Relaxed structures: In0.75Ga0.25As/AlAs0.5Sb0.5 on AlAs0.25Sb0.75(001)

Each layer is strained to the substrate's lattice, and an alloy is one quasirandom cell.

Bulk AlAs0.5Sb0.5, strained in its (001) plane (AlAs0.5Sb0.5), relaxed in r2SCAN+rVV10:
{"group": "C2", "cell": {"a": 12.08, "b": 12.08, "c": 11.554, "beta": 90.0}, "sites": [["Al", "2a", 0, 0.2483, 0], ["Al", "2a", 0, 0.7644, 0], ["Al", "2b", 0, 0.2366, 0.5], ["Al", "2b", 0, 0.75, 0.5], ["Al", "4c", 0.0055, 0.007, 0.7602], ["Al", "4c", 0.0076, 0.4919, 0.7606], ["Al", "4c", 0.236, 0.2499, 0.7512], ["Al", "4c", 0.2419, 0.0071, 0.5102], ["Al", "4c", 0.2432, 0.9941, 0.0081], ["Al", "4c", 0.2492, 0.2504, 0.2305], ["As", "4c", 0.1197, 0.1253, 0.631], ["As", "4c", 0.1213, 0.1248, 0.1195], ["As", "4c", 0.1251, 0.8797, 0.8798], ["As", "4c", 0.1256, 0.3702, 0.8816], ["Sb", "4c", 0.1251, 0.3713, 0.3705], ["Sb", "4c", 0.1256, 0.8788, 0.3697], ["Sb", "4c", 0.1281, 0.6252, 0.1204], ["Sb", "4c", 0.1298, 0.6247, 0.6302]]}

A superlattice of the two layers (24 Al, 38 As, 5 Ga, 19 In and 10 Sb atoms), relaxed in r2SCAN:
96
Lattice="8.5419 0 0 0 8.5419 0 0 0 35.0664" pbc="T T T"
Ga 4.269 4.199 0.646
In 0.009 4.266 0.629
In 8.522 0.007 0.668
In 4.292 0.076 0.679
As 2.246 4.261 2.091
As 6.302 4.254 2.074
As 6.4 0.009 2.212
As 2.145 8.539 2.183
In 2.184 2.15 3.682
In 6.359 2.166 3.692
In 2.206 6.382 3.7
In 6.342 6.37 3.67
As 0.001 2.15 5.132
As 8.527 6.392 5.137
As 4.27 2.137 5.308
As 4.296 6.401 5.345
Ga 4.286 0.02 6.676
In 8.513 0.011 6.658
Ga 4.285 4.249 6.67
In 8.517 4.26 6.662
As 2.231 4.272 8.032
As 6.301 4.18 8.123
As 2.238 8.539 8.06
As 6.29 0.096 8.152
In 2.186 2.154 9.575
Ga 6.334 2.159 9.579
In 2.2 6.386 9.58
In 6.343 6.392 9.587
As 8.437 2.141 10.929
As 0.004 6.406 11.023
As 4.358 2.231 11.105
As 4.268 6.307 11.197
In 8.531 0.028 12.515
In 8.519 4.247 12.527
In 4.276 0.019 12.574
Ga 4.292 4.251 12.577
As 2.224 4.248 13.975
As 6.316 4.269 14.016
As 2.12 0.015 14.072
As 6.419 8.538 14.066
In 6.379 2.134 15.567
In 2.163 2.159 15.592
In 2.148 6.376 15.566
In 6.398 6.403 15.578
As 8.528 2.137 17.096
As 8.538 6.398 17.126
As 4.287 2.124 17.172
As 4.28 6.415 17.151
Al 8.537 0.018 18.427
Al 8.458 4.248 18.4
Al 4.367 4.276 18.443
Al 4.278 8.535 18.488
As 2.113 0.016 19.799
As 6.431 0.007 19.794
As 6.431 4.256 19.828
Sb 2.123 4.262 19.875
Al 6.495 6.417 21.124
Al 6.423 2.115 21.177
Al 2.032 6.543 21.241
Al 2.129 2.007 21.292
As 4.313 2.081 22.572
As 8.508 2.095 22.579
Sb 4.301 6.437 22.64
As 8.496 6.449 22.597
Al 8.531 4.263 23.873
Al 8.435 0.013 23.985
Al 4.279 4.124 23.988
Al 4.397 0.126 24.101
Sb 2.108 0.04 25.492
As 6.455 0.052 25.486
Sb 2.095 4.223 25.495
Sb 6.445 4.238 25.505
Al 6.419 6.544 26.883
Al 6.525 2.016 27.004
Al 2.136 6.408 27.003
Al 2.001 2.123 27.125
Sb 4.305 2.099 28.499
As 8.491 2.078 28.525
Sb 8.503 6.445 28.518
Sb 4.32 6.453 28.508
Al 8.415 4.147 29.893
Al 4.419 4.268 30.005
Al 4.279 0.015 30.133
Al 8.53 0.108 30.051
Sb 2.106 4.246 31.343
As 2.114 0.051 31.434
As 6.46 4.234 31.416
As 6.427 0.039 31.451
Al 6.52 6.4 32.714
Al 6.407 2.146 32.836
Al 2.014 6.496 32.767
Al 2.148 2.078 32.888
As 8.536 2.12 34.154
As 4.287 2.216 34.206
Sb 4.28 6.333 34.158
As 8.525 6.426 34.154
